Relaxed structures from a DFT study of Cu-Al divacancy in CuAl2 (I4/mcm)

They can include metastable forms and reference structures, such as a clean host or a free molecule. Learned potentials proposed many of the starting structures, and made any amorphous part.

A periodic cell (Al63Cu31), relaxed in r2SCAN:
94
Lattice="0 12.0034 0 -12.0034 0 0 -6.0017 6.0017 9.5986" pbc="T T T"
Al -3.941 0.965 0.003
Al -0.934 2.045 0.004
Al -11.027 3.97 0.002
Al -2.097 5.02 0.004
Al -8.035 5.088 0.005
Al -6.945 8.006 0.014
Al -11.046 9.951 0.001
Al -8.04 11.03 0.005
Cu -8.972 3.012 1.197
Cu -2.994 2.989 1.201
Cu -12.03 5.992 1.198
Cu -8.987 8.978 1.199
Cu -3.013 8.986 1.198
Cu -11.998 11.995 1.195
Cu -6.004 12.017 1.2
Al -4.02 5.022 2.335
Al -11.029 2.035 2.398
Al -5.045 2.074 2.399
Al -12.953 3.941 2.406
Al -6.954 3.999 2.402
Al -9.953 5.047 2.398
Al -7.994 6.944 2.393
Al -2.058 6.954 2.417
Al -11.037 8.037 2.397
Al -5.06 7.999 2.391
Al -12.96 9.961 2.4
Al -6.952 9.955 2.406
Al -9.96 11.032 2.385
Al -3.961 11.041 2.395
Al -8.068 12.938 2.415
Al -2.038 12.956 2.405
Cu -5.985 5.989 3.524
Cu -8.997 2.999 3.6
Cu -2.995 3.005 3.599
Cu -12.002 6.003 3.6
Cu -9.002 9 3.604
Cu -2.997 9.004 3.603
Cu -11.999 12.004 3.598
Cu -5.994 12.014 3.599
Al -11.051 3.951 4.801
Al -5.038 3.977 4.804
Al -14.057 5.056 4.795
Al -8.028 5.054 4.787
Al -9.936 6.948 4.793
Al -3.963 6.954 4.779
Al -6.951 8.026 4.78
Al -12.941 8.064 4.819
Al -5.056 9.944 4.799
Al -11.026 9.978 4.793
Al -14.04 11.052 4.803
Al -8.05 11.05 4.802
Al -9.956 12.956 4.805
Al -3.947 12.958 4.806
Al -12.961 14.046 4.804
Al -6.943 14.068 4.783
Cu -11.997 6.01 5.994
Cu -5.993 6.001 5.984
Cu -14.988 9.009 6
Cu -8.999 9.012 6.006
Cu -11.998 12.006 6.005
Cu -6.007 12.007 5.995
Cu -15.005 15.008 5.996
Cu -9.001 15.006 5.994
Al -15.97 5.035 7.206
Al -9.956 5.05 7.195
Al -14.071 6.937 7.17
Al -8.027 6.956 7.178
Al -5.031 8.034 7.187
Al -11.042 8.063 7.191
Al -6.95 9.943 7.187
Al -12.941 9.983 7.228
Al -15.962 11.052 7.2
Al -8.081 12.936 7.176
Al -14.047 12.966 7.195
Al -11.066 14.047 7.193
Al -5.047 14.047 7.194
Al -12.961 15.968 7.195
Al -6.964 15.969 7.191
Al -10.033 11.001 7.309
Cu -12.005 6.023 8.396
Cu -6.001 5.996 8.397
Cu -15.001 8.998 8.394
Cu -8.976 8.97 8.401
Cu -12.043 12.03 8.448
Cu -6.036 11.994 8.395
Cu -15.006 15.004 8.399
Cu -9.006 14.993 8.392
Al -15.959 6.954 9.595
Al -12.972 8.041 9.594
Al -15.99 12.96 9.591
Al -10.045 12.972 9.595
Al -6.966 14.044 9.596
Al -11.043 15.972 9.592
Al -8.051 17.04 9.595

A periodic cell (Al63Cu31), relaxed in r2SCAN:
94
Lattice="0 12.0034 0 -12.0034 0 0 -6.0017 6.0017 9.5986" pbc="T T T"
Al -3.997 0.954 0.008
Al -11.025 3.956 0
Al -8.035 5.056 0.002
Al -4.002 6.948 0.002
Al -9.968 6.953 -0.001
Al -5.047 10.031 0.016
Al -7.998 11.053 0.007
Al -6.96 1.935 0.052
Cu -8.968 2.985 1.203
Cu -2.991 2.956 1.192
Cu -12.022 5.991 1.196
Cu -6.032 6.033 1.199
Cu -8.997 9.017 1.196
Cu -3.02 8.998 1.198
Cu -12.003 11.997 1.196
Al -4.001 5.002 2.317
Al -11.023 2.032 2.4
Al -5.053 2.001 2.375
Al -12.951 3.935 2.406
Al -6.941 3.962 2.405
Al -9.957 5.043 2.396
Al -2.063 6.946 2.409
Al -8.047 6.977 2.407
Al -11.043 8.045 2.395
Al -5.064 8.068 2.415
Al -12.972 9.969 2.395
Al -6.954 10.028 2.385
Al -9.966 11.039 2.394
Al -4.011 11.059 2.384
Al -8.034 12.918 2.428
Al -2.041 12.952 2.414
Cu -5.998 12.011 3.547
Cu -8.994 3.006 3.603
Cu -3.007 3.01 3.589
Cu -12.006 6.005 3.596
Cu -5.993 6.005 3.597
Cu -8.997 9.006 3.6
Cu -2.998 9.006 3.599
Cu -12 12.007 3.603
Al -11.045 3.959 4.8
Al -5.041 3.957 4.81
Al -14.048 5.047 4.792
Al -8.049 5.055 4.808
Al -9.954 6.961 4.792
Al -3.944 6.955 4.798
Al -12.952 8.056 4.811
Al -6.949 8.059 4.799
Al -11.037 9.968 4.784
Al -5.047 9.973 4.79
Al -14.059 11.065 4.792
Al -8.033 11.05 4.79
Al -9.941 12.947 4.801
Al -3.969 12.96 4.785
Al -6.947 14.04 4.773
Al -12.958 14.057 4.799
Cu -11.997 6.011 5.998
Cu -5.994 6.002 5.995
Cu -14.993 9.009 5.998
Cu -9.001 9.008 6
Cu -11.996 12.009 6.001
Cu -6.005 12.006 5.994
Cu -15.005 15.008 5.992
Cu -8.997 15.001 5.999
Al -15.951 5.05 7.209
Al -9.975 5.043 7.212
Al -14.047 6.94 7.188
Al -8.047 6.939 7.185
Al -11.04 8.045 7.201
Al -5.023 8.042 7.195
Al -6.947 9.943 7.183
Al -12.933 9.958 7.188
Al -15.964 11.039 7.203
Al -8.064 12.942 7.186
Al -14.06 12.969 7.182
Al -5.037 14.039 7.196
Al -11.071 14.071 7.187
Al -12.97 15.993 7.201
Al -6.961 15.96 7.196
Al -10.007 10.993 7.278
Cu -12.003 6.016 8.447
Cu -5.998 5.996 8.395
Cu -14.966 9.001 8.401
Cu -8.97 8.963 8.394
Cu -12.034 12.028 8.399
Cu -6.02 11.993 8.399
Cu -15.011 15.009 8.396
Cu -9.014 14.987 8.398
Al -15.956 6.956 9.594
Al -6.941 8.035 9.597
Al -8.071 11.003 9.595
Al -12.96 14.081 9.593
Al -6.959 14.05 9.596
Al -17.044 15.963 9.598
Al -8.062 17.043 9.591

A periodic cell (Al63Cu31), relaxed in r2SCAN:
94
Lattice="0 12.0034 0 -12.0034 0 0 -6.0017 6.0017 9.5986" pbc="T T T"
Al -8.025 5.069 0.015
Al -9.962 6.948 0
Al -4.012 6.935 0.018
Al -6.964 8.052 0.014
Al -5.049 9.962 0
Cu -8.973 3.001 1.199
Cu -2.963 2.962 1.194
Cu -12.022 5.994 1.197
Cu -9.011 9.005 1.198
Cu -3.011 8.987 1.199
Cu -11.998 11.995 1.198
Cu -6.001 12.024 1.196
Cu -6.034 6.033 1.258
Al -4.06 4.989 2.297
Al -11.022 2.038 2.4
Al -5.036 2.066 2.393
Al -12.95 3.94 2.41
Al -6.924 4.028 2.414
Al -9.955 5.047 2.39
Al -2.077 6.931 2.407
Al -8.011 6.962 2.423
Al -11.033 8.035 2.402
Al -5.078 8.009 2.424
Al -12.964 9.959 2.4
Al -6.966 9.976 2.396
Al -9.959 11.043 2.388
Al -3.965 11.037 2.398
Al -8.06 12.948 2.426
Al -2.034 12.948 2.409
Cu -8.974 3.023 3.6
Cu -3.009 3.02 3.591
Cu -12.009 6.004 3.597
Cu -8.99 8.998 3.604
Cu -3.011 8.985 3.6
Cu -11.996 12.004 3.6
Cu -5.994 12.018 3.601
Al -11.039 3.959 4.796
Al -5.036 4.017 4.798
Al -14.059 5.052 4.799
Al -7.997 5.064 4.793
Al -4.001 6.94 4.779
Al -9.944 6.956 4.8
Al -6.942 7.998 4.784
Al -12.955 8.051 4.809
Al -11.031 9.969 4.785
Al -5.05 9.951 4.806
Al -8.041 11.046 4.803
Al -14.046 11.051 4.798
Al -9.949 12.96 4.803
Al -3.951 12.967 4.801
Al -12.957 14.052 4.798
Al -6.942 14.069 4.793
Cu -5.994 6.002 5.935
Cu -11.997 6.01 5.997
Cu -14.991 9.006 5.998
Cu -8.997 9.011 6.006
Cu -11.994 12.003 6.003
Cu -6.001 12.008 6.001
Cu -15.005 15.007 5.995
Cu -9.001 15.004 6
Al -15.98 5.04 7.196
Al -9.946 5.051 7.199
Al -14.082 6.927 7.167
Al -8.018 6.948 7.17
Al -5.028 8.02 7.177
Al -11.041 8.062 7.203
Al -6.936 9.93 7.184
Al -12.945 9.967 7.206
Al -15.954 11.05 7.205
Al -8.065 12.941 7.189
Al -14.047 12.975 7.19
Al -11.059 14.053 7.192
Al -5.05 14.056 7.196
Al -12.965 15.967 7.198
Al -6.962 15.98 7.182
Al -10.003 10.999 7.283
Cu -12.005 6.011 8.393
Cu -5.998 5.993 8.391
Cu -14.99 9.004 8.396
Cu -8.973 8.967 8.399
Cu -12.032 12.027 8.409
Cu -6.018 11.995 8.399
Cu -15.009 15.006 8.398
Cu -9.01 14.984 8.4
Al -15.967 6.964 9.595
Al -9.936 6.959 9.592
Al -12.981 8.024 9.582
Al -6.932 8.033 9.593
Al -17.031 9.961 9.596
Al -8.073 11.012 9.596
Al -6.958 14.051 9.596
Al -17.046 15.961 9.596
Al -14.053 17.048 9.592
Al -8.045 17.031 9.594

A periodic cell (Al63Cu31), relaxed in r2SCAN:
94
Lattice="0 12.0034 0 -12.0034 0 0 -6.0017 6.0017 9.5986" pbc="T T T"
Al -0.94 2.066 0.007
Al -11.019 3.973 0.002
Al -5.041 3.981 0.014
Al -8.023 5.081 0.034
Al -2.04 5.053 0.005
Al -4.009 6.946 0.013
Al -6.956 7.972 0.015
Al -0.968 8.036 0.001
Al -5.066 9.937 0.005
Al -8.048 11.026 0.014
Al -2.064 11.065 0.012
Cu -8.976 3.007 1.2
Cu -3.007 3.006 1.194
Cu -12.001 6 1.2
Cu -8.987 8.982 1.202
Cu -3.009 8.994 1.198
Cu -12.005 11.999 1.199
Cu -5.995 12.001 1.195
Al -11.046 2.047 2.398
Al -5.035 2.041 2.42
Al -12.963 3.958 2.397
Al -6.933 4.007 2.367
Al -9.947 5.05 2.408
Al -4.001 5.058 2.386
Al -8.003 6.939 2.393
Al -2.052 6.947 2.401
Al -11.025 8.025 2.381
Al -5.055 8.001 2.388
Al -12.946 9.942 2.413
Al -6.954 9.951 2.41
Al -9.949 11.041 2.396
Al -3.958 11.042 2.392
Al -8.04 12.958 2.4
Al -2.049 12.954 2.393
Cu -6.001 6.002 3.535
Cu -8.994 3 3.598
Cu -2.997 2.999 3.596
Cu -11.997 5.997 3.605
Cu -9.004 8.991 3.606
Cu -2.992 8.999 3.597
Cu -11.996 11.99 3.598
Cu -5.996 12.004 3.599
Al -11.064 3.938 4.79
Al -5.041 3.981 4.781
Al -14.068 5.044 4.783
Al -8.04 5.061 4.768
Al -3.972 6.958 4.783
Al -12.941 8.041 4.803
Al -6.947 8.044 4.772
Al -11.039 9.941 4.805
Al -5.038 9.954 4.792
Al -14.067 11.065 4.774
Al -8.041 11.053 4.792
Al -9.965 12.963 4.804
Al -3.958 12.963 4.813
Al -12.972 14.026 4.798
Al -6.952 14.059 4.796
Al -9.984 6.982 4.869
Cu -12.034 5.968 5.997
Cu -6.017 6.01 5.99
Cu -14.987 9.003 5.995
Cu -8.977 9.03 6.002
Cu -12.005 11.983 6.004
Cu -6.001 12.01 5.998
Cu -15.014 15.001 5.997
Cu -9.012 15.021 5.997
Al -15.975 5.045 7.194
Al -9.993 5.066 7.193
Al -14.042 6.941 7.189
Al -8.058 6.999 7.196
Al -5.021 8.033 7.195
Al -12.988 9.999 7.21
Al -6.929 9.957 7.196
Al -9.956 11.041 7.213
Al -15.954 11.055 7.197
Al -14.031 12.961 7.21
Al -8.063 12.965 7.199
Al -11.042 14.01 7.211
Al -5.051 14.057 7.195
Al -12.958 15.919 7.195
Al -6.964 15.968 7.195
Cu -12.036 5.971 8.393
Cu -6.017 6.009 8.396
Cu -14.987 9.004 8.397
Cu -8.974 9.03 8.394
Cu -6.002 12.01 8.393
Cu -15.006 15.002 8.396
Cu -9.01 15.019 8.396
Cu -12.004 11.977 8.461
Al -10.014 7.016 9.517
Al -15.958 6.959 9.594
Al -12.939 8.043 9.588
Al -15.964 12.962 9.579
Al -17.043 15.96 9.597

A periodic cell (Al63Cu31), relaxed in r2SCAN:
94
Lattice="0 12.0034 0 -12.0034 0 0 -6.0017 6.0017 9.5986" pbc="T T T"
Al -9.952 0.973 0.001
Al -11.019 3.942 0.002
Al -3.988 6.947 0.012
Al -0.972 8.037 0.004
Al -8.04 11.049 0
Al -2.029 11.032 0
Al -6.951 7.976 0.051
Cu -2.991 2.991 1.195
Cu -8.931 3.07 1.198
Al -7.096 4.906 1.2
Cu -11.98 6.002 1.203
Cu -9.011 9.011 1.202
Cu -3.011 8.99 1.198
Cu -11.997 12.008 1.198
Cu -6 12.024 1.194
Al -4.025 5.052 2.346
Al -11.027 2.049 2.396
Al -4.997 2.01 2.405
Al -12.955 3.961 2.396
Al -9.921 5.038 2.409
Al -2.052 6.942 2.404
Al -5.054 8.013 2.384
Al -11.078 8.072 2.429
Al -12.973 9.973 2.396
Al -6.968 9.97 2.4
Al -3.964 11.029 2.392
Al -9.961 11.063 2.409
Al -8.06 12.985 2.395
Al -2.033 12.951 2.404
Al -8.077 7.053 2.479
Cu -6.041 5.964 3.447
Cu -9.016 2.979 3.603
Cu -3.004 2.998 3.596
Cu -11.996 5.996 3.602
Cu -9.024 9.037 3.617
Cu -3.004 8.997 3.597
Cu -12.008 12.008 3.615
Cu -6.001 12.021 3.597
Al -8.013 5.012 4.741
Al -11.057 3.941 4.804
Al -5.065 3.962 4.76
Al -14.066 5.049 4.794
Al -9.945 6.948 4.8
Al -3.993 6.944 4.751
Al -12.963 8.044 4.801
Al -6.931 8.042 4.787
Al -11.057 9.974 4.829
Al -5.047 9.954 4.79
Al -14.028 11.022 4.792
Al -8.051 11.069 4.805
Al -3.927 12.927 4.835
Al -9.984 12.965 4.829
Al -12.966 14.035 4.827
Al -6.961 14.058 4.812
Cu -6.008 5.99 5.944
Cu -12.003 6 5.997
Cu -14.999 8.989 5.996
Cu -8.997 9.007 5.998
Cu -5.999 12.003 5.997
Cu -15.012 14.994 5.997
Cu -9.013 15.007 5.999
Cu -12.013 11.995 6.05
Al -15.972 5.036 7.167
Al -9.959 5.04 7.194
Al -14.063 6.945 7.19
Al -8.029 6.946 7.166
Al -5.038 8.018 7.165
Al -11.055 8.057 7.194
Al -6.934 9.952 7.19
Al -15.947 11.042 7.183
Al -9.961 11.073 7.207
Al -14.04 12.939 7.234
Al -8.048 12.956 7.204
Al -11.058 14.01 7.244
Al -5.075 14.076 7.16
Al -12.954 15.94 7.201
Al -6.98 15.977 7.203
Al -12.991 9.99 7.254
Cu -12.007 6.007 8.393
Cu -5.995 5.995 8.38
Cu -15.025 8.986 8.391
Cu -8.966 8.979 8.379
Cu -5.981 12.002 8.398
Cu -15.005 14.999 8.399
Cu -9.006 14.999 8.398
Cu -12.039 11.962 8.548
Al -10.949 9.927 9.516
Al -9.932 6.926 9.567
Al -6.939 8.042 9.587
Al -12.966 8.081 9.586
Al -8.032 11.035 9.595
Al -15.994 13.007 9.59
Al -17.055 15.97 9.591
Al -11.062 15.95 9.592

A periodic cell (Al63Cu31), relaxed in r2SCAN:
94
Lattice="0 12.0034 0 -12.0034 0 0 -6.0017 6.0017 9.5986" pbc="T T T"
Al -9.965 0.961 -0.001
Al -6.899 2.103 0.002
Cu -5.074 3.933 0.006
Al -11.039 3.966 0.01
Al -8.01 5.065 0.017
Al -4.024 6.93 0.016
Al -6.944 8.009 0.017
Al -0.971 8.032 0.002
Al -11.055 9.951 0.002
Al -8.041 11.041 0.005
Al -2.044 11.031 0.009
Cu -3.001 2.985 1.126
Cu -8.982 3.013 1.203
Cu -12.02 6.001 1.204
Cu -8.991 8.985 1.203
Cu -3.014 8.976 1.208
Cu -12.001 12.001 1.204
Cu -6.001 12.004 1.2
Al -4.085 4.987 2.257
Al -11.051 2.052 2.402
Al -5.029 2.077 2.351
Al -12.989 3.952 2.387
Al -6.942 4.02 2.375
Al -9.956 5.052 2.411
Al -2.1 6.905 2.411
Al -7.997 6.953 2.4
Al -11.038 8.037 2.406
Al -5.061 7.995 2.395
Al -12.954 9.95 2.409
Al -6.957 9.959 2.41
Al -9.959 11.04 2.399
Al -3.955 11.04 2.402
Al -8.043 12.962 2.395
Al -2.049 12.971 2.387
Cu -5.996 6.002 3.538
Cu -8.997 3 3.602
Cu -3.004 3.007 3.587
Cu -12.011 5.999 3.604
Cu -9.006 9.006 3.612
Cu -2.998 8.995 3.608
Cu -12.002 11.999 3.606
Cu -5.999 12.018 3.596
Al -11.057 3.947 4.801
Al -5.033 3.988 4.768
Al -14.059 5.05 4.795
Al -8.039 5.061 4.794
Al -9.943 6.965 4.809
Al -3.967 6.95 4.784
Al -6.971 8.033 4.802
Al -12.939 8.06 4.814
Al -5.065 9.939 4.801
Al -11.016 9.97 4.836
Al -14.043 11.048 4.804
Al -8.054 11.037 4.819
Al -9.954 12.948 4.808
Al -3.956 12.965 4.798
Al -12.971 14.036 4.801
Al -6.944 14.069 4.789
Cu -12.004 6.007 6.001
Cu -5.998 5.998 5.991
Cu -14.99 9.006 6.007
Cu -11.997 12 6.016
Cu -6.01 12.006 5.995
Cu -15.008 15.005 5.997
Cu -9.005 14.996 5.999
Cu -9.002 9.008 6.066
Al -15.967 5.045 7.204
Al -9.952 5.048 7.191
Al -14.045 6.961 7.208
Al -8.051 7.007 7.203
Al -5.045 8.047 7.193
Al -10.984 8.062 7.229
Al -7.009 9.943 7.208
Al -15.968 11.049 7.201
Al -8.1 12.903 7.192
Al -14.036 12.954 7.215
Al -11.052 14.019 7.216
Al -5.054 14.053 7.194
Al -12.951 15.957 7.201
Al -6.968 15.969 7.197
Al -12.927 9.975 7.252
Al -10.018 10.918 7.349
Cu -11.991 6.022 8.4
Cu -6.019 6.014 8.4
Cu -15.004 9.004 8.402
Cu -6.028 11.991 8.395
Cu -15.006 15.007 8.399
Cu -9.003 14.987 8.399
Cu -12.02 12.004 8.476
Al -9.939 6.994 9.585
Al -6.996 8.06 9.586
Al -8.074 10.98 9.587
Al -15.976 12.96 9.594
Al -11.038 15.969 9.593

A periodic cell (Al63Cu31), relaxed in r2SCAN:
94
Lattice="0 12.0034 0 -12.0034 0 0 -6.0017 6.0017 9.5986" pbc="T T T"
Al -3.947 0.976 0
Al -6.987 2.028 0.014
Al -0.952 2.027 0.01
Al -2.039 4.992 0
Cu -9.017 2.983 1.198
Cu -2.986 2.977 1.202
Cu -11.993 5.987 1.192
Al -6.048 5.959 1.198
Cu -9.024 9.014 1.193
Cu -3.01 8.99 1.198
Cu -12.013 11.991 1.197
Cu -6.013 12.012 1.202
Al -11.05 2.024 2.403
Al -5.027 2.037 2.4
Al -12.948 3.942 2.409
Al -9.973 5.014 2.381
Al -3.809 5.024 2.447
Al -1.987 6.994 2.408
Al -11.025 8.053 2.395
Al -5.05 8.096 2.447
Al -12.959 9.954 2.403
Al -7.008 9.963 2.395
Al -9.974 11.048 2.385
Al -3.96 11.051 2.407
Al -8.07 12.936 2.427
Al -2.038 12.945 2.412
Al -6.98 3.853 2.468
Cu -9.026 3.007 3.609
Cu -2.985 2.971 3.603
Cu -5.929 5.946 3.565
Cu -11.965 6.003 3.597
Cu -9.026 9.027 3.595
Cu -2.988 9.004 3.607
Cu -12.003 12.001 3.602
Cu -6.005 11.992 3.602
Al -6.998 7.98 4.688
Al -11.077 3.937 4.82
Al -5.029 3.942 4.819
Al -14.016 5.033 4.803
Al -8.03 5.071 4.786
Al -3.922 6.93 4.794
Al -9.928 6.97 4.798
Al -12.929 8.06 4.815
Al -5.063 9.93 4.811
Al -11.03 9.99 4.804
Al -14.038 11.054 4.809
Al -8.066 11.06 4.806
Al -9.967 12.964 4.821
Al -3.957 12.952 4.805
Al -12.964 14.035 4.798
Al -6.962 14.041 4.792
Cu -11.98 6.022 5.997
Cu -5.989 6.003 5.979
Cu -14.988 9.005 5.996
Cu -8.984 9.018 5.997
Cu -11.999 12.014 6.014
Cu -6.006 11.997 5.997
Cu -15.003 15.003 5.997
Cu -8.999 15.018 5.998
Al -15.971 5.039 7.195
Al -9.942 5.074 7.179
Al -14.065 6.926 7.173
Al -8.013 6.973 7.189
Al -5.038 8.035 7.173
Al -11.032 8.075 7.195
Al -6.943 9.937 7.188
Al -12.931 9.973 7.207
Al -15.966 11.041 7.202
Al -8.072 12.94 7.183
Al -14.061 12.974 7.174
Al -5.051 14.046 7.188
Al -11.072 14.08 7.199
Al -12.97 15.991 7.189
Al -6.949 15.968 7.185
Al -10.022 11.005 7.305
Cu -12 6.038 8.396
Cu -6.002 6 8.392
Cu -14.996 8.976 8.384
Cu -8.976 8.976 8.398
Cu -6.011 11.997 8.392
Cu -12.057 12.074 8.429
Cu -15.032 15.018 8.39
Cu -8.998 15.014 8.387
Al -14.15 11.022 9.525
Al -9.908 12.952 9.548
Al -12.976 14.198 9.542
Al -15.978 6.952 9.591
Al -17.07 9.933 9.567
Al -15.967 12.976 9.593
Al -6.951 14.043 9.587
Al -17.061 15.964 9.582
Al -11.007 16.018 9.586
Al -8.049 17.046 9.591
Al -14.06 17.058 9.584

A periodic cell (Al63Cu31), relaxed in r2SCAN:
94
Lattice="0 12.0034 0 -12.0034 0 0 -6.0017 6.0017 9.5986" pbc="T T T"
Al -3.94 0.978 0.002
Al -0.972 2.045 0.001
Al -11.047 3.958 0
Al -6.945 8.009 0.013
Al -11.03 9.969 0.001
Al -8.035 11.026 0.004
Al -7.974 5.048 0.051
Cu -9.008 2.987 1.202
Cu -3.068 3.066 1.198
Al -4.903 4.901 1.198
Cu -12.023 5.997 1.193
Cu -8.988 8.987 1.198
Cu -2.989 9.007 1.194
Cu -12.006 12.004 1.198
Cu -5.999 12.02 1.203
Al -5.049 7.972 2.346
Al -11.061 2.036 2.408
Al -5.036 2.077 2.409
Al -12.983 3.938 2.394
Al -9.968 5.03 2.399
Al -8.011 6.943 2.384
Al -2.008 7 2.405
Al -11.028 8.033 2.392
Al -6.94 9.945 2.403
Al -12.949 9.964 2.405
Al -9.97 11.029 2.396
Al -3.96 11.045 2.396
Al -8.069 12.924 2.428
Al -2.047 12.974 2.396
Al -7.051 3.922 2.479
Cu -5.962 5.957 3.448
Cu -9.035 2.974 3.616
Cu -2.976 2.981 3.604
Cu -12.019 5.996 3.597
Cu -8.995 8.993 3.597
Cu -2.997 8.994 3.596
Cu -12.007 11.993 3.615
Cu -5.994 12.005 3.602
Al -5.009 3.985 4.741
Al -11.067 3.947 4.805
Al -14.056 5.037 4.812
Al -8.04 5.067 4.788
Al -3.961 6.933 4.761
Al -9.953 6.951 4.79
Al -6.943 8.005 4.751
Al -12.926 8.07 4.835
Al -5.047 9.935 4.794
Al -11.021 9.972 4.792
Al -14.032 11.034 4.828
Al -8.042 11.038 4.801
Al -9.972 12.944 4.829
Al -3.939 12.944 4.805
Al -12.963 14.017 4.829
Al -6.946 14.055 4.8
Cu -5.988 5.99 5.945
Cu -12.002 5.998 5.997
Cu -14.993 8.989 5.997
Cu -8.988 9.001 5.996
Cu -5.998 11.998 5.998
Cu -15.005 14.988 5.999
Cu -9.005 15.004 5.997
Cu -11.993 11.988 6.051
Al -15.975 5.017 7.203
Al -9.95 5.064 7.19
Al -14.074 6.922 7.16
Al -8.017 6.959 7.166
Al -5.034 8.029 7.168
Al -11.04 8.053 7.183
Al -6.944 9.938 7.19
Al -12.936 9.96 7.234
Al -15.939 11.047 7.201
Al -14.008 12.943 7.244
Al -8.056 12.945 7.195
Al -11.071 14.04 7.208
Al -5.038 14.042 7.194
Al -12.954 15.952 7.204
Al -6.944 15.972 7.166
Al -9.989 11.009 7.255
Cu -12 6.016 8.398
Cu -5.993 6.003 8.38
Cu -14.997 8.997 8.398
Cu -8.985 8.976 8.391
Cu -6.005 11.994 8.393
Cu -14.997 14.995 8.398
Cu -8.977 15.035 8.378
Cu -11.96 11.962 8.548
Al -9.925 13.051 9.516
Al -15.967 6.946 9.591
Al -13.006 8.005 9.589
Al -8.08 11.035 9.586
Al -15.949 12.94 9.591
Al -6.924 14.069 9.567
Al -11.034 15.968 9.595
Al -8.039 17.061 9.587

A periodic cell (Al63Cu31), relaxed in r2SCAN:
94
Lattice="0 12.0034 0 -12.0034 0 0 -6.0017 6.0017 9.5986" pbc="T T T"
Al -9.961 0.962 0.001
Al -0.983 2.053 0.019
Al -2.089 4.959 0.02
Al -4.041 6.912 0.02
Al -6.947 8.016 0.02
Al -0.971 8.029 0.004
Al -11.055 9.949 0.005
Al -8.038 11.042 0.001
Cu -5.039 3.958 0.074
Cu -8.971 3.016 1.191
Cu -12.039 5.982 1.199
Cu -8.995 8.989 1.203
Cu -3.018 8.966 1.199
Cu -12.014 12.009 1.203
Cu -5.984 12.033 1.191
Al -4.953 2.094 2.326
Al -6.907 4.048 2.326
Al -4.059 4.943 2.273
Al -11.035 2.047 2.401
Al -13.004 3.938 2.393
Al -9.964 5.043 2.397
Al -7.996 6.946 2.389
Al -2.091 6.909 2.415
Al -11.049 8.039 2.403
Al -5.062 8 2.393
Al -12.964 9.955 2.403
Al -6.954 9.969 2.401
Al -9.955 11.049 2.395
Al -3.957 11.04 2.397
Al -8.032 12.971 2.376
Al -2.054 13.008 2.389
Cu -2.992 3.011 3.543
Cu -5.989 6.008 3.543
Cu -8.978 3.004 3.59
Cu -12.005 5.999 3.603
Cu -9.005 9.004 3.606
Cu -3.002 8.999 3.603
Cu -12 11.999 3.606
Cu -5.997 12.026 3.589
Al -11.054 3.94 4.797
Al -5.014 3.987 4.76
Al -14.06 5.041 4.784
Al -8.022 5.05 4.783
Al -3.96 6.944 4.784
Al -9.945 6.952 4.799
Al -6.962 8.028 4.797
Al -12.951 8.053 4.809
Al -5.06 9.95 4.796
Al -11.029 9.975 4.828
Al -8.047 11.047 4.806
Al -14.052 11.059 4.799
Al -9.956 12.956 4.806
Al -3.95 12.982 4.783
Al -12.976 14.042 4.797
Al -6.927 14.077 4.782
Cu -11.998 6.006 5.998
Cu -5.995 5.999 5.993
Cu -14.998 9.006 5.998
Cu -9.004 9.006 6.017
Cu -11.998 12 6.018
Cu -6.009 12.008 5.99
Cu -15.005 15.009 5.993
Cu -8.996 14.994 5.99
Al -15.966 5.038 7.197
Al -9.945 5.042 7.189
Al -14.047 6.957 7.196
Al -8.039 6.965 7.206
Al -11.027 8.062 7.23
Al -5.049 8.05 7.196
Al -12.942 9.976 7.23
Al -6.981 9.95 7.208
Al -15.961 11.059 7.189
Al -8.106 12.898 7.191
Al -14.038 12.965 7.206
Al -11.053 14.023 7.208
Al -5.046 14.048 7.186
Al -12.953 15.955 7.196
Al -6.956 15.958 7.186
Al -10.035 10.969 7.346
Cu -12.002 6.005 8.392
Cu -5.997 5.998 8.399
Cu -14.999 9.002 8.392
Cu -6.027 12.001 8.39
Cu -15.005 15.006 8.399
Cu -9.003 14.977 8.39
Cu -8.991 8.959 8.475
Cu -12.044 12.012 8.475
Al -9.928 6.967 9.596
Al -12.882 8.122 9.581
Al -17.035 9.969 9.592
Al -14.037 11.075 9.596
Al -15.992 12.967 9.595
Al -11.035 15.972 9.592
Al -8.036 17.015 9.595
